Relaxed structures from a DFT study of gaseous GeCl2(NH3); name: amminedichlorogermanium

They can include metastable forms and fragments. An ion may have rearranged or come apart. Learned potentials proposed many of the starting structures.

The neutral form of GeCl2(NH3) (2 Cl, 1 Ge, 3 H and 1 N atoms, singlet), relaxed in ωB97X-D3(BJ):
7
pbc="F F F"
Ge -1.288 -0.506 0.567
Cl -1.909 1.029 -0.935
Cl -0.626 -2.111 -0.841
N 0.72 0.303 0.357
H 0.807 1.241 0.736
H 1.428 -0.299 0.766
H 0.867 0.342 -0.648

The cation of GeCl2(NH3) (2 Cl, 1 Ge, 3 H and 1 N atoms, charge +1, doublet), relaxed in ωB97X-D3(BJ):
7
pbc="F F F"
Ge -1.135 -0.462 0.282
Cl -2.11 1.034 -0.827
Cl -0.759 -2.244 -0.765
N 0.746 0.314 0.331
H 0.769 1.23 0.782
H 1.399 -0.301 0.822
H 1.09 0.429 -0.625

The anion of GeCl2(NH3) (2 Cl, 1 Ge, 3 H and 1 N atoms, charge -1, doublet), relaxed in ωB97X-D3(BJ):
7
pbc="F F F"
Ge -0.926 -2.08 0.261
Cl 0.359 -1.71 -1.632
Cl -2.353 -0.269 0.025
N 0.878 1.295 0.338
H 1.07 0.718 1.153
H -0.138 1.349 0.306
H 1.11 0.697 -0.451

The neutral form of GeCl(NH3) (1 Cl, 1 Ge, 3 H and 1 N atoms, doublet), relaxed in ωB97X-D3(BJ):
6
pbc="F F F"
Ge 0.495 -0.817 -1.428
Cl -1.747 -0.636 -1.467
N 0.359 0.237 0.499
H -0.12 1.116 0.328
H -0.23 -0.321 1.109
H 1.244 0.42 0.96

The cation of GeCl(NH3) (1 Cl, 1 Ge, 3 H and 1 N atoms, charge +1, singlet), relaxed in ωB97X-D3(BJ):
6
pbc="F F F"
Ge 0.703 -0.806 -1.255
Cl -1.348 -0.917 -1.756
N 0.239 0.287 0.522
H -0.259 1.149 0.29
H -0.391 -0.253 1.118
H 1.055 0.54 1.081

The anion of GeCl(NH3) (1 Cl, 1 Ge, 3 H and 1 N atoms, charge -1, triplet), relaxed in ωB97X-D3(BJ):
6
pbc="F F F"
Ge 1.865 -1.648 -0.603
Cl 1.715 0.505 -1.53
N -1.201 0.365 0.524
H -0.746 0.615 1.397
H -1.009 -0.629 0.411
H -0.625 0.792 -0.198
